Relaxed structures: Fm-3m TaC(100) on Pbam Bi2Al4O9(100)

9 cells of TaC(100) on 2 of Bi2Al4O9(100), with [02-1] along [01-1]; the film is strained by +4.7% and −1.7% in the plane and −0.3% along its normal. The learned potential PET-MAD placed the film on the substrate, for up to three pairs of terminations. DFT then relaxed up to 6 Å on each side of the interface, with the rest of the substrate held and the rest of the film rigid, and the same atoms of each slab alone.

The interface (40 Al, 20 Bi, 54 C, 90 O and 54 Ta atoms), relaxed in r2SCAN+rVV10:
258
Lattice="5.6766 8.1016 0 -5.6766 8.1016 0 0 0 48" pbc="T T F"
Bi 0.001 1.065 6.803
Bi 0.001 9.166 6.803
O 0.001 7.503 8.016
O 0.001 15.604 8.016
O -4.306 9.891 8.127
O -1.372 9.881 8.131
O 1.371 9.891 8.127
O 4.304 9.881 8.131
O -2.84 7.452 8.217
O 2.837 7.452 8.217
Al -2.839 10.364 8.9
Al 2.838 10.364 8.9
Al -4.24 7.83 9.181
Al -1.436 7.832 9.177
Al 1.436 7.83 9.181
Al 4.241 7.832 9.177
O -2.839 11.942 9.521
O 2.837 11.942 9.521
O -2.843 9.054 10.221
O 2.834 9.054 10.221
O -0.001 0.478 10.254
O -4.228 6.399 10.323
O -1.449 6.402 10.323
O 1.448 6.399 10.323
O 4.227 6.402 10.323
O -0.001 8.58 10.254
Al -2.838 5.299 10.446
Al 2.839 5.299 10.446
Bi 0 2.693 10.572
Bi 0 10.794 10.572
Bi -0.001 6.749 11.847
Bi -0.001 14.851 11.847
O 0 4.592 12.035
Al -2.839 9.42 11.992
Al 2.837 9.42 11.992
O 0 12.694 12.035
O -2.839 4.758 12.115
O 2.838 4.758 12.115
O -1.408 2.356 12.168
O 1.407 2.356 12.171
O -1.408 10.458 12.168
O 1.406 10.458 12.171
Al -1.477 4.051 13.136
Al 1.477 4.051 13.136
O -2.838 8.102 13.136
O 2.838 8.102 13.136
Al -1.477 12.152 13.136
Al 1.477 12.152 13.136
O -1.421 5.721 14.109
O 1.421 5.721 14.109
O -1.421 13.822 14.109
O 1.421 13.822 14.109
O 0 3.496 14.237
O -2.838 11.447 14.193
O 2.838 11.447 14.193
O 0 11.598 14.237
Al -2.838 6.788 14.28
Al 2.838 6.788 14.28
Bi 0 1.337 14.42
Bi 0 9.439 14.42
Bi 0 5.388 15.699
Bi 0 13.49 15.699
Al -2.838 10.839 15.839
Al 2.838 10.839 15.839
O -2.838 7.396 15.926
O 2.838 7.396 15.926
O 0 7.547 15.882
O 0 15.649 15.882
O -4.256 9.771 16.01
O -1.421 9.771 16.01
O 1.421 9.771 16.01
O 4.256 9.771 16.01
O -2.838 4.051 16.983
O 2.838 4.051 16.983
Al -4.199 8.102 16.983
Al -1.477 8.102 16.983
Al 1.477 8.102 16.983
Al 4.199 8.102 16.983
O -4.256 6.432 17.957
O -1.421 6.432 17.957
O 1.421 6.432 17.957
O 4.256 6.432 17.957
O -2.838 8.807 18.041
O 2.838 8.807 18.041
O 0 0.554 18.085
Al -2.838 5.364 18.128
Al 2.838 5.364 18.128
O 0 8.656 18.085
Bi 0 2.713 18.268
Bi 0 10.815 18.268
Bi 0 6.764 19.547
Bi 0 14.866 19.547
O 0 4.605 19.73
Al -2.838 9.415 19.686
Al 2.838 9.415 19.686
O 0 12.707 19.73
O -2.838 4.757 19.774
O 2.838 4.757 19.774
O -1.421 2.381 19.858
O 1.421 2.381 19.858
O -1.421 10.482 19.858
O 1.421 10.482 19.858
Al -1.477 4.051 20.831
Al 1.477 4.051 20.831
O -2.838 8.102 20.831
O 2.838 8.102 20.831
Al -1.477 12.152 20.831
Al 1.477 12.152 20.831
O 1.401 5.738 21.785
O -1.415 5.76 21.818
O -2.833 11.444 21.846
O 2.842 11.44 21.843
O 1.392 13.835 21.768
O -1.41 13.858 21.806
O -0.012 3.512 21.941
O -0.013 11.609 21.948
Al -2.867 6.775 21.974
Al 2.823 6.779 21.983
Bi 0.006 1.36 22.128
Bi 0.01 9.447 22.137
Bi -0.008 5.409 23.407
Bi -0.01 13.502 23.392
Al -2.762 10.917 23.51
Al 2.9 10.912 23.509
O 0.059 7.634 23.713
O -1.447 9.731 23.666
O 4.233 9.748 23.658
O -4.212 9.892 23.654
O 1.461 9.877 23.662
O 0.036 15.733 23.712
O -2.968 7.132 23.755
O 2.79 7.132 23.773
O -2.625 4.273 24.406
O -2.549 12.377 24.408
Al -4.192 8.454 24.723
Al 4.284 8.309 24.838
Al 1.478 8.457 24.764
Al -1.382 8.305 24.86
Al -2.842 5.822 25.073
Al 2.881 5.817 25.093
O -1.328 6.448 25.658
O 4.356 6.454 25.773
O -2.829 8.693 25.778
O 2.861 8.727 25.774
O 0.099 0.577 25.954
O 1.417 5.956 25.98
O 0.089 8.647 25.983
O 1.423 14.051 26.053
Bi 0.054 6.911 27.141
Bi 0.107 15.106 27.154
C 0.389 1.17 30.003
C -1.502 3.862 29.996
C 1.03 5.654 30.014
C -3.387 6.559 30.001
C 3.536 7.465 30.005
C -0.873 8.371 30.007
C 1.652 10.165 30.006
C -2.764 11.064 30.002
C -0.241 12.853 29.998
Ta 0.703 3.403 30.183
Ta 3.217 5.199 30.186
Ta -1.19 6.106 30.197
Ta 1.35 7.93 30.202
Ta -3.07 8.827 30.174
Ta 3.852 9.729 30.181
Ta -0.551 10.616 30.18
Ta 1.974 12.396 30.186
Ta 0.07 15.112 30.187
C 0.705 3.405 32.247
C 3.228 5.21 32.248
C -3.081 8.814 32.243
C 3.857 9.716 32.247
C -0.557 10.619 32.247
C 1.968 12.413 32.249
Ta 0.385 1.134 32.296
Ta -1.499 3.868 32.304
Ta 1.022 5.673 32.303
C -1.194 6.11 32.26
Ta -3.405 6.569 32.293
Ta 3.557 7.459 32.299
C 1.341 7.917 32.26
Ta -0.877 8.353 32.303
Ta 1.646 10.162 32.308
Ta -2.763 11.061 32.305
Ta -0.234 12.89 32.297
C 0.075 15.114 32.282
C 0.389 1.167 34.506
Ta 0.703 3.418 34.461
C -1.504 3.863 34.508
Ta 3.225 5.206 34.462
C 1.02 5.662 34.51
Ta -1.185 6.116 34.462
C -3.395 6.564 34.507
C 3.54 7.462 34.508
Ta 1.332 7.912 34.464
C -0.873 8.365 34.51
Ta -3.08 8.819 34.46
Ta 3.858 9.712 34.459
C 1.65 10.163 34.509
Ta -0.558 10.607 34.461
C -2.766 11.064 34.508
Ta 1.963 12.415 34.458
C -0.243 12.859 34.506
Ta 0.073 15.116 34.467
Ta 0.388 1.162 36.701
C 0.703 3.412 36.701
Ta -1.504 3.862 36.701
C 3.226 5.212 36.701
Ta 1.018 5.663 36.701
C -1.189 6.113 36.701
Ta -3.397 6.563 36.701
Ta 3.541 7.463 36.701
C 1.334 7.913 36.701
Ta -0.874 8.363 36.701
C -3.081 8.813 36.701
C 3.857 9.713 36.701
Ta 1.649 10.164 36.701
C -0.558 10.614 36.701
Ta -2.766 11.064 36.701
C 1.964 12.414 36.701
Ta -0.243 12.864 36.701
C 0.072 15.114 36.701
C 0.387 1.162 38.939
Ta 0.703 3.411 38.866
C -1.506 3.862 38.939
Ta 3.226 5.211 38.866
C 1.017 5.662 38.939
Ta -1.189 6.112 38.866
C -3.398 6.563 38.939
C 3.54 7.463 38.939
Ta 1.334 7.912 38.866
C -0.875 8.363 38.939
Ta -3.081 8.812 38.866
Ta 3.857 9.712 38.866
C 1.648 10.163 38.939
Ta -0.558 10.612 38.866
C -2.767 11.063 38.939
Ta 1.964 12.413 38.866
C -0.244 12.864 38.939
Ta 0.072 15.113 38.866
Ta 0.391 1.164 40.989
Ta -1.501 3.865 40.989
Ta 1.022 5.665 40.989
Ta -3.393 6.565 40.989
Ta 3.545 7.465 40.989
Ta -0.87 8.366 40.989
Ta 1.653 10.166 40.989
Ta -2.763 11.066 40.989
Ta -0.24 12.867 40.989
C 0.707 3.412 41.197
C 3.23 5.212 41.197
C -1.186 6.113 41.197
C 1.337 7.913 41.197
C -3.078 8.813 41.197
C 3.86 9.713 41.197
C -0.555 10.614 41.197
C 1.968 12.414 41.197
C 0.076 15.114 41.197

The strained slab of Fm-3m TaC(100) alone (54 C and 54 Ta atoms), relaxed in r2SCAN+rVV10:
108
Lattice="5.6766 8.1016 0 -5.6766 8.1016 0 0 0 25.6" pbc="T T F"
C 0.375 1.164 7.2
C -1.517 3.865 7.2
C 1.006 5.665 7.2
C -3.409 6.565 7.2
C 3.529 7.466 7.2
C -0.886 8.366 7.2
C 1.637 10.166 7.2
C -2.778 11.066 7.2
C -0.255 12.867 7.2
Ta 0.691 3.415 7.393
Ta 3.214 5.215 7.393
Ta -1.201 6.115 7.393
Ta 1.322 7.916 7.393
Ta -3.093 8.816 7.393
Ta 3.845 9.716 7.393
Ta -0.571 10.616 7.393
Ta 1.953 12.417 7.393
Ta 0.06 15.117 7.393
Ta 0.375 1.164 9.509
C 0.691 3.415 9.453
Ta -1.516 3.865 9.51
C 3.214 5.215 9.453
Ta 1.007 5.665 9.51
C -1.201 6.116 9.453
Ta -3.409 6.566 9.51
Ta 3.529 7.466 9.51
C 1.322 7.916 9.454
Ta -0.886 8.366 9.51
C -3.094 8.816 9.453
C 3.845 9.716 9.453
Ta 1.637 10.166 9.509
C -0.57 10.616 9.453
Ta -2.778 11.067 9.509
C 1.953 12.417 9.453
Ta -0.255 12.867 9.51
C 0.06 15.117 9.453
C 0.375 1.166 11.71
Ta 0.69 3.417 11.665
C -1.518 3.866 11.71
Ta 3.213 5.215 11.665
C 1.006 5.667 11.71
Ta -1.202 6.117 11.665
C -3.41 6.566 11.71
C 3.528 7.466 11.71
Ta 1.32 7.917 11.665
C -0.887 8.368 11.71
Ta -3.095 8.816 11.665
Ta 3.844 9.716 11.665
C 1.636 10.167 11.71
Ta -0.571 10.619 11.665
C -2.779 11.066 11.71
Ta 1.951 12.417 11.665
C -0.256 12.869 11.71
Ta 0.059 15.119 11.665
Ta 0.375 1.165 13.903
C 0.691 3.415 13.903
Ta -1.517 3.865 13.903
C 3.213 5.216 13.903
Ta 1.006 5.666 13.903
C -1.202 6.116 13.903
Ta -3.409 6.566 13.903
Ta 3.529 7.466 13.903
C 1.321 7.916 13.903
Ta -0.886 8.366 13.903
C -3.094 8.816 13.903
C 3.844 9.716 13.903
Ta 1.637 10.166 13.903
C -0.571 10.617 13.903
Ta -2.779 11.067 13.903
C 1.952 12.417 13.903
Ta -0.256 12.867 13.903
C 0.06 15.117 13.903
C 0.374 1.165 16.141
Ta 0.69 3.414 16.068
C -1.518 3.865 16.141
Ta 3.213 5.214 16.068
C 1.005 5.665 16.141
Ta -1.202 6.114 16.068
C -3.41 6.566 16.141
C 3.528 7.466 16.141
Ta 1.321 7.915 16.068
C -0.888 8.366 16.141
Ta -3.094 8.815 16.068
Ta 3.844 9.715 16.068
C 1.635 10.166 16.141
Ta -0.571 10.615 16.068
C -2.78 11.066 16.141
Ta 1.952 12.416 16.068
C -0.257 12.867 16.141
Ta 0.06 15.116 16.068
Ta 0.379 1.167 18.191
Ta -1.514 3.868 18.191
Ta 1.009 5.668 18.191
Ta -3.406 6.568 18.191
Ta 3.532 7.468 18.191
Ta -0.883 8.369 18.191
Ta 1.64 10.169 18.191
Ta -2.775 11.069 18.191
Ta -0.252 12.869 18.191
C 0.694 3.415 18.399
C 3.217 5.215 18.399
C -1.198 6.116 18.399
C 1.325 7.916 18.399
C -3.09 8.816 18.399
C 3.848 9.716 18.399
C -0.567 10.617 18.399
C 1.955 12.417 18.399
C 0.063 15.117 18.399
